Relaxed structures from a DFT study of COOH adsorbed on Ru(0001)

They can include metastable forms and reference structures, such as a clean host or a free molecule. Learned potentials proposed many of the starting structures, and made any amorphous part.

A slab (CHO2Ru64), relaxed in rev-vdW-DF2 with the first 32 atoms held:
68
Lattice="10.8425 0 0 -5.4212 9.3898 0 0 0 22.5" pbc="T T F"
Ru 0 1.565 6
Ru 2.711 1.565 6
Ru 5.421 1.565 6
Ru 8.132 1.565 6
Ru -1.355 3.912 6
Ru 1.355 3.912 6
Ru 4.066 3.912 6
Ru 6.777 3.912 6
Ru -2.711 6.26 6
Ru 0 6.26 6
Ru 2.711 6.26 6
Ru 5.421 6.26 6
Ru -4.066 8.607 6
Ru -1.355 8.607 6
Ru 1.355 8.607 6
Ru 4.066 8.607 6
Ru 1.355 0.783 8.138
Ru 4.066 0.783 8.138
Ru 6.777 0.783 8.138
Ru 9.487 0.783 8.138
Ru 0 3.13 8.138
Ru 2.711 3.13 8.138
Ru 5.421 3.13 8.138
Ru 8.132 3.13 8.138
Ru -1.355 5.477 8.138
Ru 1.355 5.477 8.138
Ru 4.066 5.477 8.138
Ru 6.777 5.477 8.138
Ru -2.711 7.825 8.138
Ru 0 7.825 8.138
Ru 2.711 7.825 8.138
Ru 5.421 7.825 8.138
Ru 8.141 1.55 10.244
Ru 0.002 1.564 10.266
Ru 2.716 1.562 10.268
Ru 5.432 1.564 10.272
Ru -1.347 3.906 10.255
Ru 1.361 3.909 10.272
Ru 4.074 3.91 10.273
Ru 6.789 3.905 10.264
Ru -2.71 6.26 10.268
Ru 0.01 6.26 10.276
Ru 2.719 6.252 10.274
Ru 5.427 6.265 10.275
Ru -4.059 8.604 10.267
Ru -1.353 8.602 10.27
Ru 1.359 8.602 10.269
Ru 4.075 8.601 10.273
Ru 1.354 0.785 12.335
Ru 4.065 0.78 12.332
Ru 6.778 0.771 12.327
Ru 9.493 0.784 12.328
Ru 0.01 3.126 12.333
Ru 2.707 3.128 12.332
Ru 5.397 3.104 12.326
Ru -1.318 5.496 12.319
Ru 1.366 5.473 12.336
Ru 4.051 5.482 12.328
Ru -2.7 7.846 12.331
Ru 0.003 7.828 12.33
Ru 2.714 7.824 12.332
Ru 5.413 7.851 12.331
Ru 8.124 3.14 12.406
Ru 6.782 5.475 12.361
C 7.714 3.845 14.272
O 7.09 4.94 14.412
H 8.529 2.415 15.174
O 8.059 3.241 15.414

A slab (CHO2Ru64), relaxed in rev-vdW-DF2 with the first 32 atoms held:
68
Lattice="10.8425 0 0 -5.4212 9.3898 0 0 0 22.5" pbc="T T F"
Ru 0 1.565 6
Ru 2.711 1.565 6
Ru 5.421 1.565 6
Ru 8.132 1.565 6
Ru -1.355 3.912 6
Ru 1.355 3.912 6
Ru 4.066 3.912 6
Ru 6.777 3.912 6
Ru -2.711 6.26 6
Ru 0 6.26 6
Ru 2.711 6.26 6
Ru 5.421 6.26 6
Ru -4.066 8.607 6
Ru -1.355 8.607 6
Ru 1.355 8.607 6
Ru 4.066 8.607 6
Ru 1.355 0.783 8.138
Ru 4.066 0.783 8.138
Ru 6.777 0.783 8.138
Ru 9.487 0.783 8.138
Ru 0 3.13 8.138
Ru 2.711 3.13 8.138
Ru 5.421 3.13 8.138
Ru 8.132 3.13 8.138
Ru -1.355 5.477 8.138
Ru 1.355 5.477 8.138
Ru 4.066 5.477 8.138
Ru 6.777 5.477 8.138
Ru -2.711 7.825 8.138
Ru 0 7.825 8.138
Ru 2.711 7.825 8.138
Ru 5.421 7.825 8.138
Ru 0.006 1.56 10.265
Ru 2.718 1.558 10.265
Ru 5.423 1.559 10.275
Ru 8.141 1.559 10.279
Ru -1.349 3.91 10.27
Ru 1.363 3.907 10.271
Ru 4.073 3.906 10.268
Ru 6.784 3.914 10.265
Ru -2.707 6.262 10.255
Ru 0.013 6.255 10.271
Ru 2.712 6.256 10.275
Ru 5.433 6.261 10.256
Ru -4.059 8.601 10.266
Ru -1.35 8.606 10.273
Ru 1.363 8.61 10.271
Ru 4.075 8.606 10.273
Ru 6.78 0.746 12.328
Ru 1.354 0.782 12.334
Ru 4.059 0.761 12.33
Ru 9.499 0.766 12.331
Ru 0.02 3.125 12.323
Ru 2.688 3.123 12.325
Ru -1.322 5.5 12.318
Ru 1.357 5.473 12.331
Ru 4.039 5.493 12.319
Ru -2.712 7.816 12.334
Ru 0.005 7.828 12.331
Ru 2.712 7.835 12.332
Ru 5.429 7.819 12.331
Ru 5.38 3.12 12.357
Ru 8.182 3.114 12.355
Ru 6.781 5.493 12.398
C 6.658 4.233 14.01
O 5.606 3.68 14.463
O 7.86 3.754 14.581
H 7.618 3.013 15.19

A slab (CHO2Ru64), relaxed in rev-vdW-DF2 with the first 32 atoms held:
68
Lattice="10.8425 0 0 -5.4212 9.3898 0 0 0 22.5" pbc="T T F"
Ru 0 1.565 6
Ru 2.711 1.565 6
Ru 5.421 1.565 6
Ru 8.132 1.565 6
Ru -1.355 3.912 6
Ru 1.355 3.912 6
Ru 4.066 3.912 6
Ru 6.777 3.912 6
Ru -2.711 6.26 6
Ru 0 6.26 6
Ru 2.711 6.26 6
Ru 5.421 6.26 6
Ru -4.066 8.607 6
Ru -1.355 8.607 6
Ru 1.355 8.607 6
Ru 4.066 8.607 6
Ru 1.355 0.783 8.138
Ru 4.066 0.783 8.138
Ru 6.777 0.783 8.138
Ru 9.487 0.783 8.138
Ru 0 3.13 8.138
Ru 2.711 3.13 8.138
Ru 5.421 3.13 8.138
Ru 8.132 3.13 8.138
Ru -1.355 5.477 8.138
Ru 1.355 5.477 8.138
Ru 4.066 5.477 8.138
Ru 6.777 5.477 8.138
Ru -2.711 7.825 8.138
Ru 0 7.825 8.138
Ru 2.711 7.825 8.138
Ru 5.421 7.825 8.138
Ru 0.013 1.572 10.244
Ru 2.721 1.558 10.271
Ru 5.422 1.562 10.277
Ru 8.142 1.564 10.255
Ru -1.348 3.904 10.264
Ru 1.363 3.91 10.273
Ru 4.076 3.913 10.273
Ru 6.784 3.908 10.273
Ru -2.705 6.255 10.27
Ru 0.006 6.254 10.267
Ru 2.71 6.251 10.276
Ru 5.425 6.257 10.273
Ru -4.065 8.605 10.272
Ru -1.345 8.601 10.27
Ru 1.363 8.597 10.268
Ru 4.071 8.61 10.262
Ru 1.366 0.784 12.325
Ru 4.063 0.776 12.332
Ru 6.749 0.801 12.318
Ru 0.001 3.129 12.331
Ru 2.714 3.127 12.332
Ru 5.424 3.136 12.335
Ru 8.134 3.135 12.333
Ru -1.355 5.472 12.335
Ru 1.341 5.452 12.331
Ru 4.073 5.454 12.328
Ru 6.782 5.471 12.333
Ru -2.703 7.82 12.332
Ru -0.019 7.817 12.33
Ru 5.457 7.812 12.325
Ru 9.487 0.764 12.406
Ru 2.714 7.825 12.362
C 9.097 0.049 14.274
O 3.044 8.348 14.413
H 9.932 1.466 15.178
O 9.456 0.644 15.417
